Relaxed surfaces of Sc2Zr8O19 (P-4m2)

Miller indices refer to the conventional cell with roughly a = 3.6 Å, c = 25.8 Å. A slab's termination, or an adsorbate's site, needn't be the most stable one. Unless it was free, the lattice is the bulk crystal's, which may come from another functional.

A (1 1 10) slab (95 O, 10 Sc and 40 Zr atoms), relaxed in HSE06+D4 with the first 87 atoms held:
145
Lattice="5.0871 0 0 0 36.0008 0 0 0 22.8192" pbc="T T F"
O 2.954 24.977 5.937
O 4.431 28.493 5.925
O 3.501 3.384 5.994
O 3.179 32.133 5.973
O 4.402 35.766 6.03
O 4.996 10.86 6.339
O 2.639 14.417 6.432
O 4.293 7.261 6.518
O 2.525 11.026 6.493
O 0.007 14.493 6.55
O 2.616 18.002 6.509
O 5.066 18.024 6.499
O 0.034 21.52 6.469
Sc 3.729 9.24 6.611
O 2.655 21.637 6.61
Zr 3.915 26.724 6.603
Zr 3.598 30.31 6.611
O 1.964 0.481 6.741
Zr 3.617 1.533 6.705
Zr 3.798 12.634 6.717
Zr 3.822 16.197 6.749
Zr 3.855 23.374 6.688
O 0.214 25.222 6.705
O 2.021 29.117 6.656
O 0.511 32.774 6.71
Zr 4.006 33.918 6.652
Sc 3.77 5.201 6.761
Zr 3.903 19.831 6.765
O 0.503 5.183 7.451
O 2.118 8.749 7.725
Sc 0.729 7.247 7.995
Zr 1.23 10.729 8.022
Zr 1.338 18.011 8.102
O 5.05 1.769 8.176
O 0.007 12.515 8.245
Zr 1.247 14.385 8.15
Zr 1.287 21.634 8.217
O 2.581 26.823 8.168
O 4.948 30.385 8.183
O 2.628 34.056 8.188
O 4.814 9.171 8.327
O 2.519 16.147 8.293
O 2.576 23.555 8.342
O 2.544 12.714 8.404
O 5.071 16.285 8.401
O 0.068 19.806 8.367
O 2.599 19.797 8.351
O 0.017 23.321 8.352
O 5.084 27.156 8.434
Zr 1.251 28.858 8.435
Zr 1.262 0.124 8.529
Sc 1.164 3.581 8.456
O 2.858 4.918 8.512
Zr 1.228 25.231 8.462
O 2.499 30.808 8.52
Zr 1.298 32.493 8.475
O 0 34.457 8.594
O 2.544 2.131 8.669
O 0 6.914 9.85
O 2.544 10.589 9.925
O 0 14.26 9.996
O 2.544 28.714 10.049
O 0 32.306 10.041
Sc 3.815 1.785 10.121
Zr 3.815 8.948 10.084
Zr 3.815 12.589 10.125
Zr 3.815 16.214 10.15
O 2.544 17.937 10.073
O 0 25.156 10.091
O 2.544 35.92 10.056
O 0 3.624 10.16
Sc 3.815 5.462 10.198
O 0 18.093 10.228
Zr 3.815 19.824 10.159
O 0 21.624 10.16
O 2.544 21.624 10.16
Zr 3.815 23.425 10.16
O 2.544 25.311 10.246
Zr 3.815 27.034 10.169
Zr 3.815 30.659 10.194
Zr 3.815 34.3 10.235
O 2.544 7.328 10.264
O 0 10.942 10.278
O 2.544 14.535 10.27
O 0 28.989 10.323
O 2.544 32.66 10.394
O 0 0.334 10.469
O 2.488 5.158 11.698
O 0.035 8.772 11.688
O 2.857 2.37 11.778
Zr 1.252 7.092 11.776
Zr 1.326 10.725 11.803
O 2.457 12.445 11.757
Zr 1.223 14.377 11.848
Zr 1.237 18.019 11.833
Sc 1.154 3.669 11.856
O 0.005 16.105 11.86
O 2.574 19.703 11.941
O 0.019 19.932 11.934
O 0.066 23.446 11.919
O 2.593 23.455 11.933
O 5.074 26.965 11.885
O 2.543 30.529 11.884
O 2.519 27.1 11.995
O 0.007 30.73 12.046
O 4.809 34.079 11.969
O 5.012 5.477 12.119
O 2.682 9.209 12.086
O 4.885 12.895 12.101
O 2.587 16.431 12.129
Zr 1.283 21.617 12.053
Zr 1.251 28.861 12.131
Zr 1.335 25.237 12.173
Zr 1.216 32.517 12.263
Sc 0.716 35.992 12.308
O 2.099 34.487 12.572
O 0.499 2.056 12.834
Sc 3.771 2.061 13.518
Zr 3.898 23.419 13.504
Zr 3.826 27.047 13.52
Zr 3.58 5.729 13.589
O 1.944 6.792 13.567
Zr 4.045 9.339 13.618
O 0.557 10.442 13.561
O 1.938 14.085 13.627
O 0.219 18.048 13.572
Zr 3.857 19.895 13.579
O 2.661 21.623 13.65
Zr 3.791 30.607 13.553
Zr 3.546 12.961 13.662
Zr 3.923 16.56 13.669
O 5.084 28.752 13.713
Sc 3.711 33.998 13.663
O 0.026 21.738 13.793
O 2.619 25.247 13.751
O 5.057 25.229 13.762
O 2.642 28.831 13.833
O 2.523 32.214 13.77
O 4.265 35.988 13.753
O 4.982 32.384 13.928
O 4.384 7.485 14.227
O 3.503 3.868 14.282
O 3.227 11.125 14.276
O 4.342 14.785 14.345
O 2.963 18.299 14.317

A (001) slab (38 O, 4 Sc and 16 Zr atoms), relaxed in r2SCAN+rVV10 with the first 40 atoms held:
58
Lattice="5.0764 0 0 0 5.0764 0 0 0 40.3945" pbc="T T F"
O 0 0 12.257
O 2.538 2.538 12.257
O 2.538 0 12.734
O 0 2.538 12.734
Zr 3.807 1.269 13.798
Zr 1.269 3.807 13.798
O 0 0 14.895
O 2.538 2.538 14.895
O 2.538 0 15.262
O 0 2.538 15.262
Zr 1.269 1.269 16.372
Zr 3.807 3.807 16.372
O 0 0 17.54
O 2.538 2.538 17.54
O 2.538 0 17.747
O 0 2.538 17.747
Zr 3.807 1.269 18.925
Zr 1.269 3.807 18.925
O 0 0 20.197
O 2.538 0 20.197
O 0 2.538 20.197
O 2.538 2.538 20.197
Zr 1.269 1.269 21.469
Zr 3.807 3.807 21.469
O 2.538 0 22.648
O 0 2.538 22.648
O 0 0 22.854
O 2.538 2.538 22.854
Zr 3.807 1.269 24.023
Zr 1.269 3.807 24.023
O 2.538 0 25.132
O 0 2.538 25.132
O 0 0 25.499
O 2.538 2.538 25.499
Zr 1.269 1.269 26.597
Zr 3.807 3.807 26.597
O 2.538 0 27.66
O 0 2.538 27.66
O 0 0 28.137
O 2.538 2.538 28.137
O 2.538 0 7.661
Sc 3.612 1.074 8.87
Sc 1.465 4.003 8.87
O 0 0 9.656
O 2.538 2.538 9.656
O 0 2.538 10.06
O 2.538 0 10.256
Zr 1.217 1.321 11.198
Zr 3.86 3.755 11.198
Zr 3.755 1.217 29.197
Zr 1.321 3.86 29.197
O 0 2.538 30.138
O 2.538 0 30.335
O 0 0 30.739
O 2.538 2.538 30.739
Sc 1.074 1.465 31.525
Sc 4.003 3.612 31.525
O 0 2.538 32.733

A (001) slab (19 O, 2 Sc and 8 Zr atoms), relaxed in r2SCAN+rVV10 with the first 20 atoms held:
29
Lattice="3.5896 0 0 0 3.5896 0 0 0 39.8269" pbc="T T F"
O 0 0 12.217
O 1.795 1.795 12.584
Zr 0 1.795 13.693
O 0 0 14.862
O 1.795 1.795 15.069
Zr 1.795 0 16.247
O 0 0 17.519
O 1.795 1.795 17.519
Zr 0 1.795 18.791
O 1.795 1.795 19.969
O 0 0 20.176
Zr 1.795 0 21.345
O 1.795 1.795 22.454
O 0 0 22.821
Zr 0 1.795 23.918
O 1.795 1.795 24.982
O 0 0 25.459
Zr 1.795 0 26.514
O 1.795 1.795 27.538
O 0 0 28.105
O 1.795 1.795 7.537
Zr 0 1.795 8.493
O 0 0 9.46
O 1.795 1.795 10.107
Zr 1.795 0 11.122
Sc 0 1.795 28.9
O 1.795 1.795 30.183
Sc 1.795 0 31.304
O 0 0 31.959

A (001) slab (76 O, 8 Sc and 32 Zr atoms), relaxed in r2SCAN+rVV10 with the first 62 atoms held:
116
Lattice="5.0764 0 0 0 5.0764 0 0 0 65.789" pbc="T T F"
O 0 0 20.197
O 2.538 0 20.197
O 0 2.538 20.197
O 2.538 2.538 20.197
Zr 1.269 1.269 21.469
Zr 3.807 3.807 21.469
O 2.538 0 22.648
O 0 2.538 22.648
O 0 0 22.854
O 2.538 2.538 22.854
Zr 3.807 1.269 24.023
Zr 1.269 3.807 24.023
O 2.538 0 25.132
O 0 2.538 25.132
O 0 0 25.499
O 2.538 2.538 25.499
Zr 1.269 1.269 26.597
Zr 3.807 3.807 26.597
O 2.538 0 27.66
O 0 2.538 27.66
O 0 0 28.137
O 2.538 2.538 28.137
Zr 3.807 1.269 29.192
Zr 1.269 3.807 29.192
O 2.538 0 30.216
O 0 2.538 30.216
O 0 0 30.784
O 2.538 2.538 30.784
Sc 1.269 1.269 31.571
Sc 3.807 3.807 31.571
O 2.538 0 32.895
O 0 2.538 32.895
Sc 3.807 1.269 34.218
Sc 1.269 3.807 34.218
O 0 0 35.005
O 2.538 2.538 35.005
O 2.538 0 35.573
O 0 2.538 35.573
Zr 1.269 1.269 36.597
Zr 3.807 3.807 36.597
O 0 0 37.652
O 2.538 2.538 37.652
O 2.538 0 38.129
O 0 2.538 38.129
Zr 3.807 1.269 39.192
Zr 1.269 3.807 39.192
O 0 0 40.29
O 2.538 2.538 40.29
O 2.538 0 40.657
O 0 2.538 40.657
Zr 1.269 1.269 41.766
Zr 3.807 3.807 41.766
O 0 0 42.935
O 2.538 2.538 42.935
O 2.538 0 43.141
O 0 2.538 43.141
Zr 3.807 1.269 44.32
Zr 1.269 3.807 44.32
O 0 0 45.592
O 2.538 0 45.592
O 0 2.538 45.592
O 2.538 2.538 45.592
O 2.538 0 7.694
Sc 3.612 1.073 8.905
Sc 1.465 4.003 8.905
O 0 0 9.701
O 2.538 2.538 9.701
O 0 2.538 10.021
O 2.538 0 10.293
Zr 1.201 1.337 11.211
Zr 3.876 3.739 11.211
O 0 0 12.299
O 2.538 2.538 12.299
O 0 2.538 12.66
O 2.538 0 12.77
Zr 3.789 1.251 13.804
Zr 1.287 3.826 13.804
O 0 0 14.919
O 2.538 2.538 14.919
O 0 2.538 15.229
O 2.538 0 15.266
Zr 1.263 1.276 16.372
Zr 3.814 3.801 16.372
O 0 0 17.551
O 2.538 2.538 17.551
O 2.538 0 17.743
O 0 2.538 17.732
Zr 3.805 1.267 18.925
Zr 1.272 3.81 18.925
Zr 1.267 1.272 46.864
Zr 3.81 3.805 46.864
O 0 2.538 48.046
O 2.538 0 48.057
O 0 0 48.238
O 2.538 2.538 48.238
Zr 3.801 1.263 49.417
Zr 1.276 3.814 49.417
O 0 2.538 50.523
O 2.538 0 50.56
O 0 0 50.87
O 2.538 2.538 50.87
Zr 1.251 1.287 51.985
Zr 3.826 3.789 51.985
O 0 2.538 53.019
O 2.538 0 53.129
O 0 0 53.491
O 2.538 2.538 53.491
Zr 3.739 1.201 54.578
Zr 1.337 3.876 54.578
O 0 2.538 55.496
O 2.538 0 55.768
O 0 0 56.088
O 2.538 2.538 56.088
Sc 1.073 1.465 56.884
Sc 4.003 3.612 56.884
O 0 2.538 58.095

A (001) slab (38 O, 4 Sc and 16 Zr atoms), relaxed in r2SCAN+rVV10 with the first 31 atoms held:
58
Lattice="3.5896 0 0 0 3.5896 0 0 0 65.2214" pbc="T T F"
O 1.795 1.795 19.969
O 0 0 20.176
Zr 1.795 0 21.345
O 1.795 1.795 22.454
O 0 0 22.821
Zr 0 1.795 23.918
O 1.795 1.795 24.982
O 0 0 25.459
Zr 1.795 0 26.514
O 1.795 1.795 27.538
O 0 0 28.105
Sc 0 1.795 28.893
O 1.795 1.795 30.216
Sc 1.795 0 31.54
O 0 0 32.327
O 1.795 1.795 32.895
Zr 0 1.795 33.918
O 0 0 34.973
O 1.795 1.795 35.451
Zr 1.795 0 36.514
O 0 0 37.611
O 1.795 1.795 37.979
Zr 0 1.795 39.088
O 0 0 40.256
O 1.795 1.795 40.463
Zr 1.795 0 41.642
O 0 0 42.913
O 1.795 1.795 42.913
Zr 0 1.795 44.185
O 1.795 1.795 45.364
O 0 0 45.571
O 1.795 1.795 7.492
Zr 0 1.795 8.441
O 0 0 9.393
O 1.795 1.795 10.083
Zr 1.795 0 11.078
O 0 0 12.122
O 1.795 1.795 12.613
Zr 0 1.795 13.677
O 0 0 14.805
O 1.795 1.795 15.099
Zr 1.795 0 16.243
O 0 0 17.487
O 1.795 1.795 17.54
Zr 0 1.795 18.789
Zr 1.795 0 46.739
O 1.795 1.795 47.847
O 0 0 48.216
Zr 0 1.795 49.312
O 1.795 1.795 50.374
O 0 0 50.855
Zr 1.795 0 51.908
O 1.795 1.795 52.93
O 0 0 53.508
Sc 0 1.795 54.297
O 1.795 1.795 55.575
Sc 1.795 0 56.691
O 0 0 57.345
